Relaxed structures: Fm-3m Ca(111) on I4/mcm CuAl2(101)

12 cells of Ca(111) on 7 of CuAl2(101), with [01-1] along [31-3]; the film is strained by +1.9% and −1.6% in the plane and +0.0% along its normal. The learned potential PET-MAD placed the film on the substrate, for up to three pairs of terminations. DFT then relaxed up to 6 Å on each side of the interface, with the rest of the substrate held and the rest of the film rigid, and the same atoms of each slab alone.

The interface (Al98Ca48Cu49), relaxed in r2SCAN+rVV10:
195
Lattice="7.2248 9.442 0 -13.4189 4.721 0 0 0 38.4" pbc="T T F"
Al -7.594 3.752 7.477
Al -2.728 3.752 7.477
Al 2.138 3.752 7.477
Al -6.415 8.473 7.477
Al -1.549 8.473 7.477
Al 3.317 8.473 7.477
Al -5.235 13.194 7.477
Cu -3.093 1.366 7.672
Cu -11.646 6.087 7.672
Cu -6.78 6.087 7.672
Cu -1.913 6.087 7.672
Cu 2.953 6.087 7.672
Cu -5.6 10.808 7.672
Cu -0.734 10.808 7.672
Al -5.504 1.976 8.049
Al -0.638 1.976 8.049
Al -9.191 6.697 8.049
Al -4.325 6.697 8.049
Al 0.542 6.697 8.049
Al -8.011 11.418 8.049
Al -3.145 11.418 8.049
Al -10.446 4.458 9.238
Al -5.58 4.458 9.238
Al -0.714 4.458 9.238
Al -9.266 9.18 9.238
Al -4.4 9.18 9.238
Al 0.466 9.18 9.238
Al 5.332 9.18 9.238
Cu -12.904 5.085 9.594
Cu -8.038 5.085 9.594
Cu -3.172 5.085 9.594
Cu 1.694 5.085 9.594
Cu -6.858 9.806 9.594
Cu -1.992 9.806 9.594
Cu 2.874 9.806 9.594
Al -3.165 2.562 9.952
Al 1.701 2.562 9.952
Al -6.852 7.283 9.952
Al -1.986 7.283 9.952
Al 2.881 7.283 9.952
Al -5.672 12.004 9.952
Al -0.806 12.004 9.952
Al -0.789 1.953 11.104
Al -9.341 6.674 11.104
Al -4.475 6.674 11.104
Al 0.391 6.674 11.104
Al -8.162 11.395 11.104
Al -3.296 11.395 11.104
Al 1.57 11.395 11.104
Cu -9.264 4.157 11.467
Cu -4.398 4.157 11.467
Cu 0.468 4.157 11.467
Cu -8.085 8.878 11.467
Cu -3.219 8.878 11.467
Cu 1.647 8.878 11.467
Cu 6.513 8.878 11.467
Al -11.694 4.833 11.791
Al -6.827 4.833 11.791
Al -1.961 4.833 11.791
Al 2.905 4.833 11.791
Al -5.648 9.554 11.791
Al -0.782 9.554 11.791
Al 4.084 9.554 11.791
Al -3.171 2.533 12.977
Al 1.695 2.533 12.977
Al -6.858 7.254 12.977
Al -1.992 7.254 12.977
Al 2.874 7.254 12.977
Al -5.679 11.975 12.977
Al -0.812 11.975 12.977
Cu -5.604 3.224 13.317
Cu -0.738 3.224 13.317
Cu -9.291 7.944 13.317
Cu -4.425 7.945 13.317
Cu 0.441 7.944 13.317
Cu 5.307 7.945 13.317
Cu -3.246 12.665 13.317
Al -0.658 0.696 13.657
Al -9.211 5.417 13.657
Al -4.345 5.417 13.657
Al 0.521 5.417 13.657
Al -8.031 10.138 13.657
Al -3.165 10.138 13.657
Al 1.701 10.138 13.657
Al -6.876 4.802 14.822
Al -1.991 4.814 14.835
Al -11.731 4.852 14.835
Al -5.694 9.506 14.796
Al -0.835 9.535 14.815
Al 4.055 9.59 14.784
Al 2.865 4.796 14.86
Cu 4.095 7.002 15.145
Cu -4.433 11.747 15.149
Cu -1.9 2.287 15.213
Cu -10.479 7.012 15.22
Cu -5.623 6.995 15.174
Cu -0.751 7.005 15.179
Cu 0.433 11.716 15.168
Al -6.852 12.43 15.432
Al -4.344 2.953 15.526
Al -3.202 7.673 15.541
Al 1.657 7.708 15.511
Al -2.005 12.415 15.517
Al 0.537 2.998 15.552
Al -8.05 7.665 15.555
Al -0.649 0.679 16.745
Al -4.369 5.396 16.707
Al -8.102 10.095 16.698
Al -3.218 10.102 16.689
Al 1.673 10.153 16.716
Al -9.25 5.401 16.759
Al 0.504 5.4 16.751
Cu -5.642 10.713 16.937
Cu -6.818 6.029 17.036
Cu -0.791 10.756 17.034
Cu -1.951 6.053 17.06
Cu 2.896 6.07 17.051
Cu -3.024 1.352 17.169
Cu -11.69 6.142 17.176
Al 3.89 8.367 17.184
Al -4.372 13.1 17.322
Al -6.725 3.516 17.358
Al -1.702 3.533 17.396
Al -5.566 8.262 17.425
Al -0.901 8.274 17.367
Al -10.362 8.308 17.523
Al -6.875 12.361 18.134
Al -4.347 3.038 18.391
Al -2.032 12.375 18.406
Al 1.511 7.644 18.478
Al -7.932 7.561 18.65
Al -3.273 7.581 18.629
Cu -6.978 9.938 18.949
Al 0.725 2.95 19
Cu -7.996 4.947 18.97
Cu -13.045 5.077 19.039
Cu -3.166 5.061 18.963
Cu -2.214 9.897 19.024
Cu 2.735 10.07 19.036
Cu 1.789 5.278 19.116
Al 0.299 9.9 19.12
Al -4.504 11.009 19.101
Al -0.749 5.377 19.189
Al -5.596 5.657 19.215
Al 4.223 6.542 19.16
Al -10.277 5.95 19.286
Al 5.056 9.285 19.379
Ca -2.084 2.511 20.576
Ca -5.293 8.576 20.939
Ca -6.144 2.759 20.959
Ca -9.486 8.889 21.027
Ca -1.175 8.113 21.142
Ca -6.829 12.019 21.293
Ca 2.699 8.329 21.407
Ca -2.748 11.965 21.456
Ca -3.608 5.511 21.726
Ca -7.902 5.823 21.66
Ca -12.155 5.85 21.762
Ca 0.526 4.855 21.856
Ca -4.106 2.924 24.528
Ca -3.293 9.51 24.491
Ca -7.237 9.905 24.52
Ca 4.814 8.897 24.585
Ca 0.676 9.281 24.561
Ca -8.065 3.355 24.681
Ca -5.693 6.462 24.709
Ca -9.775 6.933 24.687
Ca -4.776 13.054 24.748
Ca -0.229 2.623 24.79
Ca 2.386 5.845 24.752
Ca -1.625 6.152 24.789
Ca -0.503 0.285 27.857
Ca 1.906 3.433 27.857
Ca -2.051 3.826 27.857
Ca -6.008 4.22 27.857
Ca -9.965 4.613 27.857
Ca 4.314 6.58 27.857
Ca 0.357 6.974 27.857
Ca -3.6 7.367 27.857
Ca -7.556 7.76 27.857
Ca 2.765 10.121 27.857
Ca -1.191 10.514 27.857
Ca -5.148 10.908 27.857
Ca -2.417 1.542 30.966
Ca -0.009 4.689 30.966
Ca -3.966 5.083 30.966
Ca -7.923 5.476 30.966
Ca -11.879 5.869 30.966
Ca 2.399 7.837 30.966
Ca -1.558 8.23 30.966
Ca -5.514 8.623 30.966
Ca -9.471 9.017 30.966
Ca 0.851 11.377 30.966
Ca -3.106 11.771 30.966
Ca -7.063 12.164 30.966

The strained slab of Fm-3m Ca(111) alone (Ca48), relaxed in r2SCAN+rVV10:
48
Lattice="7.2248 9.442 0 -13.4189 4.721 0 0 0 23.04" pbc="T T F"
Ca -2.205 1.707 6.807
Ca 0.205 4.853 6.825
Ca -3.752 5.247 6.826
Ca -7.708 5.639 6.82
Ca -11.664 6.032 6.816
Ca 2.611 8.001 6.814
Ca -1.347 8.393 6.813
Ca -5.305 8.787 6.813
Ca -9.26 9.181 6.814
Ca 1.063 11.539 6.816
Ca -2.896 11.933 6.814
Ca -6.851 12.328 6.813
Ca -0.167 2.546 9.934
Ca -4.121 2.939 9.934
Ca -8.078 3.333 9.932
Ca 2.244 5.695 9.938
Ca -1.713 6.089 9.939
Ca -5.671 6.482 9.938
Ca -9.629 6.875 9.935
Ca 4.653 8.841 9.932
Ca 0.695 9.234 9.933
Ca -3.262 9.628 9.934
Ca -7.218 10.022 9.936
Ca -4.808 13.169 9.934
Ca -0.521 0.257 13.124
Ca 1.887 3.405 13.124
Ca -2.069 3.798 13.124
Ca -6.026 4.192 13.124
Ca -9.983 4.585 13.124
Ca 4.296 6.552 13.124
Ca 0.339 6.946 13.124
Ca -3.618 7.339 13.124
Ca -7.575 7.732 13.124
Ca 2.747 10.093 13.124
Ca -1.21 10.486 13.124
Ca -5.166 10.88 13.124
Ca -2.436 1.514 16.233
Ca -0.027 4.661 16.233
Ca -3.984 5.055 16.233
Ca -7.941 5.448 16.233
Ca -11.898 5.841 16.233
Ca 2.381 7.809 16.233
Ca -1.576 8.202 16.233
Ca -5.533 8.595 16.233
Ca -9.489 8.989 16.233
Ca 0.832 11.349 16.233
Ca -3.124 11.743 16.233
Ca -7.081 12.136 16.233
